Relaxed structures: Im-3m Li(100) on P6422 TaSi2(0001)

5 cells of Li(100) on 3 of TaSi2(0001), with [01-1] along [11-20]; the film is strained by +0.8% and −3.0% in the plane and +2.4% along its normal. The learned potential PET-MAD placed the film on the substrate, for up to three pairs of terminations. DFT then relaxed up to 6 Å on each side of the interface, with the rest of the substrate held and the rest of the film rigid, and the same atoms of each slab alone.

The interface (Li35Si36Ta18), relaxed in r2SCAN+rVV10:
89
Lattice="4.7672 0 0 -2.3836 12.3856 0 0 0 35.84" pbc="T T F"
Si 3.607 0.728 6.502
Si 3.539 3.403 6.502
Si 1.224 4.857 6.502
Si 1.155 7.532 6.502
Si -1.16 8.985 6.502
Si -1.228 11.66 6.502
Ta 1.193 2.064 6.609
Ta -1.191 6.193 6.609
Ta 1.193 10.321 6.609
Ta 2.383 0 8.702
Si -0.001 1.307 8.706
Si 2.387 2.818 8.705
Ta -0.001 4.128 8.702
Si 2.383 5.436 8.706
Si 0.003 6.946 8.705
Ta 2.383 8.257 8.702
Si -0.001 9.564 8.706
Si 2.387 11.075 8.705
Si 1.14 0.665 10.873
Ta 3.575 2.064 10.869
Si 1.243 3.466 10.871
Si 3.523 4.794 10.873
Ta 1.192 6.193 10.869
Si -1.141 7.595 10.871
Si 1.14 8.922 10.873
Ta -1.192 10.321 10.869
Si 1.243 11.723 10.871
Si 1.248 4.792 13.042
Ta -1.192 6.194 13.042
Si 1.135 7.595 13.042
Si 3.627 0.663 13.083
Ta 1.181 2.064 13.074
Si 3.502 3.455 13.055
Si -1.119 8.932 13.055
Ta 1.203 10.324 13.074
Si -1.243 11.724 13.082
Ta 0.002 4.132 15.193
Si 2.384 5.419 15.218
Si -0.001 6.968 15.219
Ta 2.382 8.255 15.193
Ta 2.384 0 15.286
Si -0.011 1.303 15.308
Si 2.375 2.833 15.285
Si 0.009 9.554 15.284
Si 2.396 11.083 15.307
Ta 1.191 6.195 17.291
Ta 3.532 2.099 17.428
Si 3.608 4.903 17.421
Si -1.225 7.485 17.422
Ta -1.146 10.29 17.427
Si 1.118 0.739 17.538
Si 1.143 3.495 17.471
Si 1.241 8.895 17.471
Si 1.269 11.648 17.539
Li 2.389 4.379 19.36
Li -0.006 8.012 19.366
Li 2.39 0.01 19.513
Li 0.884 2.28 19.488
Li 1.509 10.102 19.493
Li -2.376 12.381 19.729
Li 0.017 4.979 19.852
Li 2.372 7.376 19.857
Li 3.135 2.304 20.853
Li -0.736 10.093 20.86
Li 2.387 5.012 22.206
Li 0.014 7.286 22.193
Li 0.442 2.503 22.374
Li 1.986 9.707 22.368
Li 0.074 12.346 22.417
Li 2.416 2.416 24.218
Li 0.032 4.893 24.218
Li 2.416 7.37 24.218
Li 0.032 9.848 24.218
Li -2.351 12.325 24.218
Li 0.029 2.42 25.941
Li 2.413 4.897 25.941
Li 0.029 7.374 25.941
Li 2.413 9.851 25.941
Li 0.029 12.328 25.941
Li 2.412 2.425 27.666
Li 0.028 4.902 27.666
Li 2.412 7.379 27.666
Li 0.028 9.856 27.666
Li -2.355 12.333 27.666
Li 0.025 2.428 29.553
Li 2.409 4.905 29.553
Li 0.025 7.382 29.553
Li 2.409 9.859 29.553
Li 0.025 12.336 29.553

The strained slab of Im-3m Li(100) alone (Li35), relaxed in r2SCAN+rVV10:
35
Lattice="4.7672 0 0 -2.3836 12.3856 0 0 0 24" pbc="T T F"
Li 0.026 2.435 6.514
Li 2.409 4.911 6.52
Li 0.025 7.387 6.518
Li 2.409 9.866 6.516
Li 0.026 12.343 6.513
Li 2.41 2.429 8.393
Li 0.027 4.906 8.394
Li 2.41 7.389 8.393
Li 0.026 9.866 8.392
Li -2.357 12.343 8.392
Li 0.028 2.43 10.173
Li 2.412 4.907 10.17
Li 0.028 7.384 10.169
Li 2.411 9.862 10.171
Li 0.028 12.337 10.173
Li 2.413 2.428 11.981
Li 0.029 4.905 11.981
Li 2.413 7.382 11.981
Li 0.029 9.859 11.981
Li -2.355 12.336 11.981
Li 0.026 2.431 13.704
Li 2.409 4.908 13.704
Li 0.026 7.385 13.704
Li 2.409 9.862 13.704
Li 0.026 12.339 13.704
Li 2.409 2.436 15.429
Li 0.025 4.913 15.429
Li 2.409 7.39 15.429
Li 0.025 9.867 15.429
Li -2.359 12.345 15.429
Li 0.022 2.439 17.316
Li 2.405 4.916 17.316
Li 0.022 7.394 17.316
Li 2.405 9.871 17.316
Li 0.022 12.348 17.316
